Relaxed structures: Cs3CdCl5

One point defect at a time was put into Cs3CdCl5: Cd vacancy; Cs vacancy (10-fold site). The perfect cell has 36 atoms. Its lattice was held, and the atoms relaxed.

Cs3CdCl5 (I4/mcm), relaxed in r2SCAN+D3(BJ)-ATM:
{"group": "I4/mcm", "cell": {"a": 9.124, "c": 15.244}, "sites": [["Cd", "4b", 0, 0.5, 0.25], ["Cl", "4c", 0, 0, 0], ["Cl", "16l", 0.1515, 0.3485, 0.1521], ["Cs", "4a", 0, 0, 0.25], ["Cs", "8h", 0.1578, 0.3422, 0.5]]}

A neutral Cd vacancy in Cs3CdCl5 (I4/mcm), 36-atom cell, relaxed in r2SCAN:
{"group": "Cmm2", "cell": {"a": 13.014, "b": 13.014, "c": 15.354}, "sites": [["Cd", "2a", 0, 0, 0.748], ["Cd", "2b", 0, 0.5, 0.2444], ["Cd", "2b", 0, 0.5, 0.7414], ["Cl", "4c", 0.25, 0.25, 0.024], ["Cl", "4c", 0.25, 0.25, 0.5053], ["Cl", "4d", 0.0764, 0, 0.1727], ["Cl", "4d", 0.148, 0, 0.8499], ["Cl", "4d", 0.1533, 0.5, 0.648], ["Cl", "4d", 0.1549, 0.5, 0.3364], ["Cl", "4e", 0, 0.1507, 0.6519], ["Cl", "4e", 0, 0.1606, 0.3483], ["Cl", "4e", 0, 0.3538, 0.1433], ["Cl", "4e", 0, 0.3542, 0.8451], ["Cs", "4c", 0.25, 0.25, 0.273], ["Cs", "4c", 0.25, 0.25, 0.7314], ["Cs", "4d", 0.15, 0, 0.4843], ["Cs", "4d", 0.1608, 0.5, 0.9997], ["Cs", "4e", 0, 0.1685, 0.9924], ["Cs", "4e", 0, 0.3407, 0.4953]]}

A neutral Cd vacancy in Cs3CdCl5 (I4/mcm), 36-atom cell, relaxed in PBEsol:
{"group": "Cmm2", "cell": {"a": 12.85, "b": 12.85, "c": 15.135}, "sites": [["Cd", "2a", 0, 0, 0.7485], ["Cd", "2b", 0, 0.5, 0.2444], ["Cd", "2b", 0, 0.5, 0.7413], ["Cl", "4c", 0.25, 0.25, 0.0282], ["Cl", "4c", 0.25, 0.25, 0.5044], ["Cl", "4d", 0.0773, 0, 0.1725], ["Cl", "4d", 0.1482, 0, 0.8514], ["Cl", "4d", 0.1536, 0.5, 0.6465], ["Cl", "4d", 0.1551, 0.5, 0.3377], ["Cl", "4e", 0, 0.1509, 0.6508], ["Cl", "4e", 0, 0.1593, 0.3489], ["Cl", "4e", 0, 0.3537, 0.1421], ["Cl", "4e", 0, 0.3538, 0.8458], ["Cs", "4c", 0.25, 0.25, 0.274], ["Cs", "4c", 0.25, 0.25, 0.7278], ["Cs", "4d", 0.1498, 0, 0.4837], ["Cs", "4d", 0.1608, 0.5, 0.9997], ["Cs", "4e", 0, 0.1692, 0.993], ["Cs", "4e", 0, 0.3399, 0.4945]]}

A neutral Cd vacancy in Cs3CdCl5 (I4/mcm), 36-atom cell, relaxed in r2SCAN+D3(BJ)-ATM:
{"group": "Cmm2", "cell": {"a": 12.903, "b": 12.903, "c": 15.244}, "sites": [["Cd", "2a", 0, 0, 0.7472], ["Cd", "2b", 0, 0.5, 0.2446], ["Cd", "2b", 0, 0.5, 0.7413], ["Cl", "4c", 0.25, 0.25, 0.0228], ["Cl", "4c", 0.25, 0.25, 0.5056], ["Cl", "4d", 0.077, 0, 0.1736], ["Cl", "4d", 0.1497, 0, 0.8492], ["Cl", "4d", 0.1549, 0.5, 0.6481], ["Cl", "4d", 0.1569, 0.5, 0.3358], ["Cl", "4e", 0, 0.1525, 0.6517], ["Cl", "4e", 0, 0.1615, 0.3473], ["Cl", "4e", 0, 0.3518, 0.1437], ["Cl", "4e", 0, 0.353, 0.8455], ["Cs", "4c", 0.25, 0.25, 0.2716], ["Cs", "4c", 0.25, 0.25, 0.7338], ["Cs", "4d", 0.1493, 0, 0.4849], ["Cs", "4d", 0.1602, 0.5, 0.0003], ["Cs", "4e", 0, 0.1662, 0.9923], ["Cs", "4e", 0, 0.3422, 0.4951]]}

A neutral Cs vacancy (10-fold site) in Cs3CdCl5 (I4/mcm), 36-atom cell, spin-polarized, relaxed in r2SCAN:
{"group": "P422", "cell": {"a": 9.202, "c": 15.354}, "sites": [["Cd", "2e", 0, 0.5, 0], ["Cd", "2f", 0, 0.5, 0.5], ["Cl", "2g", 0, 0, 0.2776], ["Cl", "2h", 0.5, 0.5, 0.2628], ["Cl", "8p", 0.1518, 0.3526, 0.5986], ["Cl", "8p", 0.1605, 0.3691, 0.8972], ["Cs", "1b", 0, 0, 0.5], ["Cs", "1c", 0.5, 0.5, 0], ["Cs", "1d", 0.5, 0.5, 0.5], ["Cs", "8p", 0.1552, 0.337, 0.2479]]}

A neutral Cs vacancy (10-fold site) in Cs3CdCl5 (I4/mcm), 36-atom cell, spin-polarized, relaxed in PBEsol:
{"group": "P422", "cell": {"a": 9.087, "c": 15.135}, "sites": [["Cd", "2e", 0, 0.5, 0], ["Cd", "2f", 0, 0.5, 0.5], ["Cl", "2g", 0, 0, 0.2764], ["Cl", "2h", 0.5, 0.5, 0.262], ["Cl", "8p", 0.1519, 0.3527, 0.6], ["Cl", "8p", 0.1609, 0.3703, 0.8957], ["Cs", "1b", 0, 0, 0.5], ["Cs", "1c", 0.5, 0.5, 0], ["Cs", "1d", 0.5, 0.5, 0.5], ["Cs", "8p", 0.1562, 0.3354, 0.2478]]}

A neutral Cs vacancy (10-fold site) in Cs3CdCl5 (I4/mcm), 36-atom cell, spin-polarized, relaxed in r2SCAN+D3(BJ)-ATM:
{"group": "P422", "cell": {"a": 9.124, "c": 15.244}, "sites": [["Cd", "2e", 0, 0.5, 0], ["Cd", "2f", 0, 0.5, 0.5], ["Cl", "2g", 0, 0, 0.2768], ["Cl", "2h", 0.5, 0.5, 0.2619], ["Cl", "8p", 0.1535, 0.3509, 0.5984], ["Cl", "8p", 0.1613, 0.3657, 0.8976], ["Cs", "1b", 0, 0, 0.5], ["Cs", "1c", 0.5, 0.5, 0], ["Cs", "1d", 0.5, 0.5, 0.5], ["Cs", "8p", 0.1537, 0.3388, 0.2479]]}
